Relaxed point defects in Al2WO6 (P-31m)

Each is one defect in a periodic cell, named by the atoms that it adds and removes. Nearby atoms may have rearranged, and its site needn't be the most stable one. Unless it was free, the lattice is the bulk crystal's, which may come from another functional.

Br in place of one O atom (Al16BrO47W8, charge +1), loosely relaxed in r2SCAN:
72
Lattice="9.5107 0 0 4.7553 8.2365 0 2.3777 -4.1182 8.5473" pbc="T T T"
Al 9.514 2.734 0.014
Al 4.804 2.78 0.007
Al 4.755 5.501 0.001
Al 9.562 5.457 0.018
O 6.384 -0.003 1.031
O 4.055 1.37 0.985
O 6.373 2.745 1.019
O 11.132 2.788 0.969
O 3.967 4.135 1.036
O 8.725 4.101 1.038
O 6.383 5.449 0.968
O 11.122 5.494 1.023
O 8.807 6.863 0.988
O 8.699 1.364 1.068
O 13.459 6.873 1.062
Br 1.757 0.002 1.235
W 4.798 -0.002 2.126
W 7.138 4.121 2.128
W 11.881 4.115 2.128
W 9.172 -0.002 2.293
O 5.543 1.377 3.248
O 12.653 2.73 3.223
O 5.546 4.135 3.214
O 10.3 4.104 3.234
O 7.902 5.503 3.242
O 5.536 -1.374 3.256
O 10.196 -1.335 3.287
O 3.25 0.003 3.318
O 10.189 1.333 3.295
O 7.886 2.751 3.276
O 12.636 5.494 3.26
O 7.737 0.001 3.373
Al 4.732 2.757 4.214
Al 14.24 5.484 4.246
Al 2.365 -1.371 4.275
Al 11.856 1.37 4.264
Al 9.486 2.748 4.287
Al 9.487 5.483 4.259
Al 7.051 -1.419 4.372
Al 7.069 1.424 4.379
O 3.972 -1.361 5.321
O 8.688 -1.392 5.319
O 6.308 0.017 5.335
O 11.077 -0.016 5.283
O 3.957 1.394 5.299
O 8.703 1.358 5.341
O 11.097 2.746 5.285
O 6.289 2.787 5.311
O 8.682 4.119 5.299
O 13.467 4.115 5.262
O 6.325 5.485 5.287
O 11.06 5.452 5.313
W 9.504 -0.056 6.386
W 4.719 0.057 6.384
W 7.112 4.139 6.396
W 11.934 4.097 6.387
O 10.321 4.109 7.445
O 7.933 -2.764 7.493
O 3.17 -2.731 7.499
O 10.308 -1.388 7.518
O 5.653 -1.288 7.462
O 7.969 0.019 7.523
O 12.705 -0.019 7.525
O 10.412 1.289 7.459
O 5.546 1.39 7.523
O 7.92 2.745 7.492
O 12.692 2.748 7.498
O 15.081 4.126 7.535
Al 4.857 -2.602 8.286
Al 9.602 2.6 8.29
Al 9.499 -2.748 8.53
Al 14.261 2.746 8.529

Br in place of one O atom (Al16BrO47W8, charge -1), loosely relaxed in r2SCAN:
72
Lattice="9.5107 0 0 4.7553 8.2365 0 2.3777 -4.1182 8.5473" pbc="T T T"
Al 9.519 2.732 0.009
Al 4.809 2.779 0.009
Al 4.75 5.506 0.013
Al 9.561 5.456 0.012
O 6.384 -0.004 1.022
O 4.052 1.375 0.975
O 8.712 1.37 1.046
O 6.371 2.733 1.013
O 11.133 2.775 0.961
O 3.973 4.13 1.03
O 8.737 4.1 1.028
O 6.386 5.444 0.96
O 11.116 5.485 1.015
O 8.793 6.844 0.969
O 13.423 6.848 1.042
Br 1.763 -0.01 1.245
W 4.795 0 2.129
W 7.143 4.121 2.131
W 11.881 4.119 2.131
W 9.193 0.009 2.281
O 12.652 2.734 3.229
O 5.539 4.134 3.219
O 10.293 4.109 3.238
O 7.904 5.514 3.25
O 5.519 -1.384 3.261
O 10.202 -1.338 3.298
O 3.235 0.004 3.337
O 5.54 1.393 3.258
O 10.2 1.376 3.319
O 7.89 2.749 3.276
O 12.64 5.499 3.262
O 7.727 -0.009 3.375
Al 4.734 2.76 4.219
Al 14.243 5.488 4.246
Al 2.36 -1.368 4.275
Al 11.849 1.376 4.265
Al 9.485 2.754 4.294
Al 9.484 5.485 4.263
Al 7.05 -1.413 4.35
Al 7.074 1.416 4.359
O 3.963 -1.365 5.324
O 8.676 -1.396 5.316
O 6.306 0.018 5.332
O 11.078 -0.012 5.287
O 3.952 1.4 5.3
O 8.695 1.362 5.341
O 11.091 2.75 5.292
O 6.292 2.777 5.306
O 8.693 4.126 5.295
O 13.475 4.12 5.259
O 6.324 5.489 5.286
O 11.063 5.461 5.307
W 9.5 -0.056 6.385
W 4.723 0.056 6.38
W 7.111 4.134 6.399
W 11.936 4.103 6.388
O 10.317 4.105 7.447
O 7.943 -2.756 7.499
O 3.186 -2.732 7.503
O 10.311 -1.391 7.52
O 5.653 -1.293 7.464
O 7.957 0.016 7.528
O 12.702 -0.022 7.523
O 10.416 1.293 7.456
O 5.545 1.389 7.519
O 7.928 2.742 7.504
O 12.698 2.746 7.502
O 15.072 4.12 7.53
Al 4.863 -2.604 8.299
Al 9.611 2.593 8.3
Al 9.508 -2.751 8.534
Al 14.265 2.743 8.536

Br in place of one O atom (Al16BrO47W8, atomic moments summing to 0.9 μB), loosely relaxed in r2SCAN:
72
Lattice="9.5107 0 0 4.7553 8.2365 0 2.3777 -4.1182 8.5473" pbc="T T T"
Al 9.515 2.731 0.01
Al 4.805 2.784 0.01
Al 4.743 5.515 0.017
Al 9.555 5.457 0.014
O 6.374 0 1.025
O 4.058 1.375 0.982
O 8.707 1.375 1.033
O 6.371 2.743 1.018
O 11.134 2.785 0.968
O 3.964 4.13 1.034
O 8.727 4.1 1.033
O 6.385 5.442 0.969
O 11.107 5.482 1.02
O 13.408 6.845 1.031
O 8.805 6.855 0.981
Br 1.783 -0.007 1.244
W 4.796 -0.003 2.127
W 7.142 4.12 2.127
W 11.878 4.117 2.128
W 9.187 0.014 2.283
O 12.658 2.736 3.227
O 5.548 4.131 3.218
O 10.3 4.114 3.24
O 7.901 5.503 3.245
O 5.518 -1.383 3.26
O 10.213 -1.341 3.309
O 3.246 0.003 3.327
O 5.538 1.38 3.254
O 10.214 1.388 3.325
O 7.888 2.752 3.273
O 12.637 5.486 3.26
O 7.718 -0.02 3.395
Al 4.738 2.756 4.213
Al 14.246 5.492 4.235
Al 2.356 -1.366 4.269
Al 7.051 -1.416 4.349
Al 11.844 1.374 4.255
Al 9.491 2.747 4.287
Al 9.482 5.484 4.263
Al 7.079 1.407 4.357
O 3.965 -1.363 5.323
O 8.685 -1.396 5.327
O 6.297 0.011 5.339
O 11.076 -0.013 5.299
O 3.951 1.396 5.301
O 6.301 2.776 5.306
O 11.106 2.76 5.3
O 8.688 4.116 5.298
O 13.474 4.118 5.261
O 6.33 5.479 5.292
O 11.067 5.459 5.313
O 8.7 1.358 5.352
W 9.495 -0.055 6.38
W 4.718 0.057 6.381
W 7.11 4.132 6.397
W 11.94 4.104 6.387
O 10.33 4.112 7.446
O 7.939 -2.76 7.496
O 3.182 -2.735 7.492
O 10.306 -1.386 7.514
O 5.65 -1.291 7.462
O 7.96 0.024 7.529
O 12.699 -0.019 7.523
O 10.41 1.291 7.458
O 5.537 1.384 7.513
O 7.927 2.743 7.489
O 12.698 2.751 7.498
O 15.077 4.124 7.518
Al 4.863 -2.601 8.295
Al 9.608 2.595 8.29
Al 9.509 -2.747 8.538
Al 14.265 2.741 8.543

Br in place of one O atom (Al16BrO47W8, charge +1), loosely relaxed in HSE06:
72
Lattice="9.5107 0 0 4.7553 8.2365 0 2.3777 -4.1182 8.5473" pbc="T T T"
Al 9.515 2.734 0.015
Al 4.804 2.781 0.01
Al 4.754 5.501 0
Al 9.561 5.457 0.022
O 6.381 -0.004 1.035
O 4.059 1.364 0.989
O 6.377 2.747 1.022
O 11.133 2.788 0.976
O 3.961 4.136 1.038
O 8.72 4.098 1.041
O 6.383 5.448 0.974
O 11.124 5.492 1.025
O 8.811 6.869 0.993
O 8.701 1.358 1.074
O 13.462 6.881 1.068
Br 1.778 0.001 1.25
W 4.793 -0.002 2.126
W 7.137 4.122 2.126
W 11.881 4.115 2.127
W 9.171 -0.002 2.293
O 5.541 1.372 3.249
O 12.651 2.734 3.22
O 5.552 4.136 3.211
O 10.305 4.104 3.231
O 7.899 5.499 3.24
O 5.532 -1.369 3.257
O 10.195 -1.327 3.281
O 3.251 0.004 3.312
O 10.187 1.326 3.287
O 7.884 2.753 3.273
O 12.633 5.492 3.256
O 7.736 0.001 3.376
Al 4.733 2.759 4.209
Al 14.239 5.484 4.238
Al 2.367 -1.369 4.273
Al 11.854 1.369 4.26
Al 9.487 2.747 4.285
Al 9.486 5.482 4.258
Al 7.047 -1.423 4.375
Al 7.067 1.428 4.383
O 3.976 -1.356 5.324
O 8.691 -1.389 5.318
O 6.306 0.016 5.338
O 11.073 -0.017 5.284
O 3.96 1.393 5.299
O 8.706 1.352 5.342
O 11.1 2.748 5.285
O 6.291 2.793 5.314
O 8.677 4.117 5.301
O 13.464 4.115 5.26
O 11.061 5.448 5.315
O 6.327 5.482 5.287
W 9.503 -0.058 6.385
W 4.718 0.059 6.382
W 7.112 4.141 6.396
W 11.935 4.096 6.386
O 10.328 4.109 7.443
O 7.929 -2.768 7.49
O 3.166 -2.735 7.498
O 10.306 -1.385 7.518
O 5.65 -1.284 7.463
O 7.974 0.018 7.522
O 12.709 -0.017 7.525
O 10.409 1.285 7.458
O 5.543 1.386 7.523
O 7.916 2.75 7.49
O 12.689 2.751 7.497
O 15.086 4.127 7.534
Al 4.858 -2.601 8.279
Al 9.602 2.597 8.281
Al 9.497 -2.749 8.53
Al 14.261 2.746 8.529

Br in place of one O atom (Al16BrO47W8, atomic moments summing to 1 μB), loosely relaxed in HSE06:
72
Lattice="9.5107 0 0 4.7553 8.2365 0 2.3777 -4.1182 8.5473" pbc="T T T"
Al 9.516 2.729 0.007
Al 4.805 2.785 0.006
Al 4.737 5.521 0.024
Al 9.554 5.455 0.011
Al 11.886 6.857 0.002
O 6.373 0.004 1.032
O 4.059 1.368 0.989
O 8.716 1.37 1.02
O 6.374 2.748 1.021
O 11.135 2.784 0.974
O 3.956 4.127 1.037
O 8.721 4.101 1.039
O 6.385 5.441 0.976
O 11.103 5.473 1.023
O 13.397 6.842 1.019
O 8.815 6.868 0.99
Br 1.778 -0.013 1.25
W 4.799 -0.004 2.125
W 7.143 4.12 2.124
W 11.877 4.115 2.127
W 9.201 0.018 2.27
O 5.539 1.37 3.248
O 12.661 2.742 3.225
O 5.555 4.126 3.213
O 10.309 4.12 3.238
O 7.901 5.495 3.24
O 5.516 -1.379 3.253
O 10.223 -1.343 3.309
O 3.254 0.006 3.311
O 10.219 1.401 3.326
O 7.887 2.752 3.265
O 12.64 5.478 3.254
O 7.732 -0.03 3.411
Al 11.837 1.378 4.244
Al 4.741 2.754 4.213
Al 14.251 5.492 4.224
Al 2.351 -1.366 4.264
Al 7.054 -1.417 4.344
Al 9.491 2.75 4.283
Al 9.481 5.484 4.268
Al 7.088 1.396 4.354
O 3.964 -1.36 5.32
O 8.695 -1.395 5.334
O 6.292 0.006 5.342
O 11.073 -0.009 5.3
O 3.952 1.39 5.297
O 6.308 2.772 5.301
O 11.115 2.768 5.305
O 8.686 4.115 5.297
O 13.474 4.12 5.261
O 6.335 5.473 5.29
O 11.075 5.459 5.312
O 8.709 1.356 5.359
W 9.495 -0.058 6.378
W 4.716 0.059 6.377
W 7.107 4.131 6.395
W 11.945 4.103 6.385
O 10.335 4.113 7.444
O 7.938 -2.762 7.497
O 3.179 -2.746 7.488
O 10.307 -1.381 7.514
O 5.644 -1.292 7.464
O 7.967 0.028 7.53
O 12.703 -0.024 7.524
O 10.411 1.293 7.463
O 5.529 1.375 7.508
O 7.92 2.748 7.484
O 12.697 2.757 7.5
O 15.081 4.124 7.509
Al 4.861 -2.607 8.292
Al 9.597 2.599 8.274
Al 9.512 -2.746 8.536

Br in place of one O atom (Al16BrO47W8, charge -1), loosely relaxed in HSE06:
72
Lattice="9.5107 0 0 4.7553 8.2365 0 2.3777 -4.1182 8.5473" pbc="T T T"
Al 7.128 1.37 0.002
Al 9.521 2.733 0.011
Al 4.808 2.787 0.02
Al 4.742 5.518 0.03
Al 9.554 5.454 0.02
Al 11.89 6.858 0.008
O 6.38 -0.004 1.019
O 4.06 1.379 0.974
O 8.724 1.369 1.03
O 6.372 2.738 1.014
O 11.134 2.773 0.967
O 3.967 4.13 1.036
O 8.733 4.096 1.03
O 6.386 5.434 0.965
O 11.109 5.471 1.017
O 8.794 6.838 0.96
O 13.407 6.838 1.031
Br 1.788 -0.023 1.26
W 4.787 -0.001 2.122
W 7.146 4.123 2.127
W 11.876 4.117 2.128
W 9.209 0.024 2.266
O 12.649 2.743 3.23
O 5.547 4.131 3.223
O 10.299 4.115 3.244
O 5.499 -1.386 3.261
O 10.207 -1.336 3.303
O 5.532 1.396 3.263
O 10.208 1.4 3.335
O 7.888 2.753 3.273
O 7.897 5.507 3.251
O 12.636 5.491 3.257
O 3.231 0.007 3.351
O 7.722 -0.02 3.383
Al 4.737 2.758 4.205
Al 14.244 5.49 4.223
Al 2.355 -1.362 4.262
Al 7.043 -1.412 4.327
Al 7.073 1.404 4.339
Al 11.837 1.375 4.251
Al 9.488 2.752 4.288
Al 9.48 5.486 4.26
O 3.966 -1.359 5.334
O 8.686 -1.391 5.323
O 6.291 0.01 5.339
O 11.062 -0.015 5.303
O 3.953 1.395 5.313
O 6.31 2.781 5.312
O 11.108 2.765 5.305
O 8.683 4.119 5.303
O 13.47 4.12 5.261
O 6.333 5.477 5.294
O 11.073 5.46 5.311
O 8.698 1.35 5.356
W 9.49 -0.061 6.38
W 4.72 0.059 6.38
W 7.11 4.133 6.401
W 11.942 4.107 6.391
O 10.409 1.282 7.449
O 10.332 4.113 7.439
O 7.939 -2.762 7.49
O 3.184 -2.745 7.496
O 10.304 -1.386 7.513
O 5.649 -1.288 7.464
O 7.965 0.024 7.525
O 12.705 -0.02 7.521
O 5.539 1.381 7.513
O 7.93 2.752 7.494
O 12.701 2.759 7.491
O 15.088 4.126 7.517
Al 4.868 -2.6 8.305
Al 9.619 2.588 8.291
